Relaxed structures: In0.6875Ga0.3125P/In0.5625Al0.4375As0.5P0.5 on InP(110)

Each layer is strained to the substrate's lattice, and an alloy is one quasirandom cell.

A superlattice of the two layers (Al14As16Ga10In40P48), relaxed in r2SCAN:
128
Lattice="8.3226 0 0 0 11.77 0 0 0 32.231" pbc="T T T"
P 2.086 4.373 0.877
In 8.32 5.896 0.929
P 2.094 10.188 0.896
In 4.16 11.682 0.923
P 6.245 4.406 0.978
In 4.17 5.909 0.967
P 6.219 10.13 1.04
In 8.317 11.658 1.014
P 4.162 1.419 2.966
In 2.083 2.91 2.984
In 6.242 2.906 3.036
P 8.223 7.422 2.963
In 2.078 8.776 3.02
Ga 6.247 8.787 3.039
P 0.001 1.359 3.123
P 4.258 7.378 3.085
P 6.137 4.533 5.009
P 2.185 4.558 4.955
In 8.306 5.925 5
Ga 4.18 5.959 5.005
P 6.34 10.204 4.996
In 4.177 11.643 4.984
Ga 8.311 11.667 5.02
P 1.981 10.287 5.078
P 8.312 1.376 6.893
In 2.081 2.917 6.929
P 4.16 7.465 6.888
P 4.166 1.435 6.975
In 6.239 2.901 6.957
P 0.005 7.522 6.98
Ga 2.072 8.817 6.96
Ga 6.252 8.8 6.955
P 2.092 10.175 8.912
P 2.071 4.435 8.981
P 6.255 4.407 8.992
In 4.18 5.925 8.971
In 8.308 5.922 8.963
P 6.229 10.1 8.977
In 4.177 11.645 8.97
In 8.307 11.645 8.978
P 4.16 1.407 10.999
In 2.084 2.905 11.027
In 6.241 2.897 11.045
P 8.22 7.44 10.988
Ga 6.248 8.79 10.997
P 0.003 1.349 11.096
P 4.265 7.385 11.094
In 2.081 8.783 11.051
P 6.342 10.212 12.944
P 6.137 4.52 13.023
P 2.185 4.562 12.984
Ga 4.181 5.95 13.009
In 8.305 5.915 13.004
In 4.181 11.65 13.029
Ga 8.313 11.674 13.009
P 1.984 10.293 13.122
P 0.003 1.396 14.879
P 4.154 7.457 14.884
Ga 6.252 8.767 14.861
P 4.152 1.46 15.014
In 2.08 2.935 14.957
In 6.239 2.917 15.004
P 0.007 7.505 14.984
Ga 2.07 8.804 14.994
As 6.226 10.169 16.873
P 2.077 4.428 17.03
P 6.236 4.472 17.015
In 0.013 5.929 16.989
In 4.136 5.961 16.998
P 2.103 10.088 17.02
In 0.066 11.661 16.954
In 4.099 11.675 17.003
As 0.017 1.399 19.12
In 6.227 2.968 19.061
As 0.111 7.474 19.087
Al 2.143 8.849 19.067
In 6.168 8.816 19.121
As 4.151 1.374 19.168
In 2.103 3.009 19.153
P 4.029 7.372 19.165
As 6.126 4.61 21.099
Al 4.077 6.006 21.134
As 2.096 10.305 21.108
Al 0.036 11.739 21.115
Al 4.122 0.009 21.194
P 2.208 4.492 21.25
In 0.081 5.934 21.179
As 6.227 10.422 21.226
As 0.128 1.527 23.018
P 4.033 1.5 23.045
P 4.144 7.482 23.025
In 6.183 2.922 23.1
Al 2.152 2.983 23.098
P 0.01 7.565 23.124
Al 2.091 8.814 23.116
Al 6.227 8.781 23.078
P 2.097 4.362 25.04
P 6.23 4.469 25.117
In 0.03 5.899 25.068
In 4.13 5.943 25.11
P 2.111 10.101 25.123
As 6.22 10.204 25.059
In 0.08 11.675 25.108
In 4.086 11.714 25.07
In 2.105 3.013 27.225
In 6.23 2.976 27.169
As 0.117 7.454 27.173
Al 2.143 8.845 27.155
As 0.016 1.409 27.267
As 4.154 1.383 27.252
P 4.025 7.366 27.269
In 6.172 8.812 27.281
As 6.125 4.624 29.199
Al 4.076 6.014 29.244
As 2.095 10.298 29.183
Al 0.036 11.732 29.246
Al 4.12 0.004 29.274
P 2.207 4.489 29.332
In 0.081 5.944 29.287
As 6.226 10.418 29.393
As 0.116 1.511 31.15
P 4.043 1.482 31.128
P 4.15 7.49 31.141
In 6.182 2.907 31.167
Al 2.151 2.973 31.184
P 0.004 7.58 31.234
Al 2.09 8.822 31.194
Al 6.225 8.814 31.281
